Relaxed surfaces of Ho2Se3 (Fddd)

Miller indices refer to the conventional cell with roughly a = 11.4 Å, b = 8.1 Å, c = 24.2 Å. A slab's termination, or an adsorbate's site, needn't be the most stable one. Unless it was free, the lattice is the bulk crystal's, which may come from another functional.

A (100) slab (16 Ho and 24 Se atoms), relaxed in RPBE:
40
Lattice="8.3277 0 0 -4.1639 12.3626 0 0 0 24.1836" pbc="T T F"
Se 5.393 7.357 7.324
Se -3.311 11.186 7.324
Se 0.868 3.101 7.693
Se 5.378 3.08 7.693
Ho 7.343 1.02 7.829
Ho -1.097 5.161 7.829
Se 0.913 7.358 7.75
Se 1.169 11.186 7.75
Ho 3.252 9.132 7.949
Ho -1.17 9.412 7.949
Ho 1.066 3.038 10.486
Ho 5.18 3.144 10.486
Se 7.224 1.078 10.592
Se -0.978 5.103 10.592
Ho 1.029 7.196 10.636
Ho 1.053 11.348 10.636
Se 3.199 1.084 10.683
Se 3.046 5.098 10.683
Se -0.964 9.287 10.711
Se 3.046 9.257 10.711
Ho 3.11 1.015 13.548
Se 1.118 3.106 13.472
Se 5.128 3.076 13.472
Ho 3.135 5.167 13.548
Se 1.117 7.265 13.5
Se 0.964 11.279 13.5
Se 5.142 7.26 13.591
Se -3.06 11.284 13.591
Ho -1.016 9.219 13.697
Ho 3.098 9.325 13.697
Ho 5.334 2.951 16.234
Ho 0.912 3.231 16.234
Se 2.995 1.176 16.433
Se 3.251 5.005 16.433
Ho 5.261 7.201 16.355
Ho -3.179 11.343 16.355
Se -1.214 9.282 16.491
Se 3.296 9.262 16.491
Se 7.475 1.176 16.859
Se -1.23 5.005 16.859

A (100) slab with H added as an adsorbate (1 H, 16 Ho and 24 Se atoms), relaxed in RPBE with the first 20 atoms held:
41
Lattice="8.3277 0 0 -4.1639 12.3626 0 0 0 24.1836" pbc="T T F"
Se 5.393 7.357 6.074
Se -3.311 11.186 6.074
Se 0.868 3.101 6.443
Se 5.378 3.08 6.443
Se 0.913 7.358 6.5
Se 1.169 11.186 6.5
Ho 7.343 1.02 6.579
Ho -1.097 5.161 6.579
Ho 3.252 9.132 6.699
Ho -1.17 9.412 6.699
Ho 1.066 3.038 9.236
Ho 5.18 3.144 9.236
Se 7.224 1.078 9.342
Se -0.978 5.103 9.342
Se 3.199 1.084 9.433
Se 3.046 5.098 9.433
Ho 1.029 7.196 9.386
Ho 1.053 11.348 9.386
Se -0.964 9.287 9.461
Se 3.046 9.257 9.461
Se 1.098 3.093 12.227
Se 5.127 3.09 12.237
Ho 3.13 1.011 12.268
Ho 3.096 5.168 12.255
Se 5.172 7.225 12.307
Se 1.08 7.274 12.285
Ho -1.029 9.24 12.295
Se -3.077 11.305 12.311
Se 0.978 11.264 12.287
Ho 3.117 9.294 12.407
Ho 5.274 2.978 14.968
Ho 0.905 3.235 14.956
Ho 5.211 7.001 15.037
Ho -3.272 11.569 15.036
Se 2.98 1.183 15.207
Se 3.194 5.021 15.197
Se -1.335 9.307 15.342
Se 3.487 9.262 15.257
Se 7.406 1.216 15.637
Se -1.229 5.003 15.638
H 0.136 9.299 15.568

A (100) slab with H added as an adsorbate (1 H, 16 Ho and 24 Se atoms), relaxed in RPBE with the first 20 atoms held:
41
Lattice="8.3277 0 0 -4.1639 12.3626 0 0 0 24.1836" pbc="T T F"
Se 5.393 7.357 6.074
Se -3.311 11.186 6.074
Se 0.868 3.101 6.443
Se 5.378 3.08 6.443
Se 0.913 7.358 6.5
Se 1.169 11.186 6.5
Ho 7.343 1.02 6.579
Ho -1.097 5.161 6.579
Ho 3.252 9.132 6.699
Ho -1.17 9.412 6.699
Ho 1.066 3.038 9.236
Ho 5.18 3.144 9.236
Se 7.224 1.078 9.342
Se -0.978 5.103 9.342
Se 3.199 1.084 9.433
Se 3.046 5.098 9.433
Ho 1.029 7.196 9.386
Ho 1.053 11.348 9.386
Se -0.964 9.287 9.461
Se 3.046 9.257 9.461
Ho 3.133 0.974 12.242
Se 5.163 3.085 12.226
Se 1.129 3.1 12.268
Ho 3.131 5.189 12.276
Se 1.087 7.25 12.276
Se -3.091 11.312 12.305
Se 0.984 11.296 12.267
Se 5.146 7.262 12.355
Ho -1.023 9.251 12.413
Ho 3.066 9.328 12.355
Ho 5.326 2.85 14.912
Ho 1.155 3.097 14.977
Ho -3.215 11.362 15.045
Ho 5.064 7.39 15.074
Se 3.114 1.074 15.193
Se 3.171 9.364 15.217
Se 3.348 4.961 15.256
Se -1.291 9.307 15.264
Se -1.098 5.114 15.542
Se 7.546 1.265 15.76
H -1.226 4.829 16.992

A (100) slab with H added as an adsorbate (1 H, 16 Ho and 24 Se atoms), relaxed in RPBE with the first 20 atoms held:
41
Lattice="8.3277 0 0 -4.1639 12.3626 0 0 0 24.1836" pbc="T T F"
Se 5.393 7.357 6.074
Se -3.311 11.186 6.074
Se 0.868 3.101 6.443
Se 5.378 3.08 6.443
Se 0.913 7.358 6.5
Se 1.169 11.186 6.5
Ho 7.343 1.02 6.579
Ho -1.097 5.161 6.579
Ho 3.252 9.132 6.699
Ho -1.17 9.412 6.699
Ho 1.066 3.038 9.236
Ho 5.18 3.144 9.236
Se 7.224 1.078 9.342
Se -0.978 5.103 9.342
Se 3.199 1.084 9.433
Se 3.046 5.098 9.433
Ho 1.029 7.196 9.386
Ho 1.053 11.348 9.386
Se -0.964 9.287 9.461
Se 3.046 9.257 9.461
Se 1.099 3.094 12.225
Se 5.129 3.088 12.231
Ho 3.129 1.013 12.265
Ho 3.1 5.165 12.254
Se 5.166 7.238 12.297
Se 1.082 7.266 12.283
Ho -1.025 9.239 12.321
Se -3.08 11.296 12.304
Se 0.981 11.272 12.285
Ho 3.098 9.296 12.396
Ho 5.28 2.969 14.961
Ho 0.918 3.236 14.954
Ho 5.244 6.997 15.017
Ho -3.267 11.571 15.018
Se 2.986 1.176 15.199
Se 3.212 5.02 15.194
Se -1.18 9.287 15.335
Se 3.417 9.26 15.281
H -2.762 9.293 15.439
Se 7.417 1.214 15.624
Se -1.22 4.994 15.623

A (100) slab with H added as an adsorbate (1 H, 16 Ho and 24 Se atoms), relaxed in RPBE with the first 20 atoms held:
41
Lattice="8.3277 0 0 -4.1639 12.3626 0 0 0 24.1836" pbc="T T F"
Se 5.393 7.357 6.074
Se -3.311 11.186 6.074
Se 0.868 3.101 6.443
Se 5.378 3.08 6.443
Se 0.913 7.358 6.5
Se 1.169 11.186 6.5
Ho 7.343 1.02 6.579
Ho -1.097 5.161 6.579
Ho 3.252 9.132 6.699
Ho -1.17 9.412 6.699
Ho 1.066 3.038 9.236
Ho 5.18 3.144 9.236
Se 7.224 1.078 9.342
Se -0.978 5.103 9.342
Se 3.199 1.084 9.433
Se 3.046 5.098 9.433
Ho 1.029 7.196 9.386
Ho 1.053 11.348 9.386
Se -0.964 9.287 9.461
Se 3.046 9.257 9.461
Se 1.117 3.122 12.23
Se 5.129 3.058 12.23
Se 1.086 7.151 12.219
Se 1.003 11.394 12.22
Ho 3.067 1.007 12.274
Ho 3.18 5.172 12.274
Se 5.128 7.296 12.383
Se -3.043 11.245 12.383
Ho -0.873 9.245 12.571
Ho 2.967 9.3 12.562
H 1.038 9.274 13.97
Ho 5.325 2.943 14.977
Ho 0.92 3.238 14.977
Ho 5.255 7.116 15.11
Ho -3.175 11.428 15.11
Se 2.998 1.184 15.191
Se 3.246 4.998 15.191
Se 3.36 9.263 15.346
Se -1.278 9.282 15.351
Se 7.473 1.19 15.636
Se -1.228 4.991 15.638
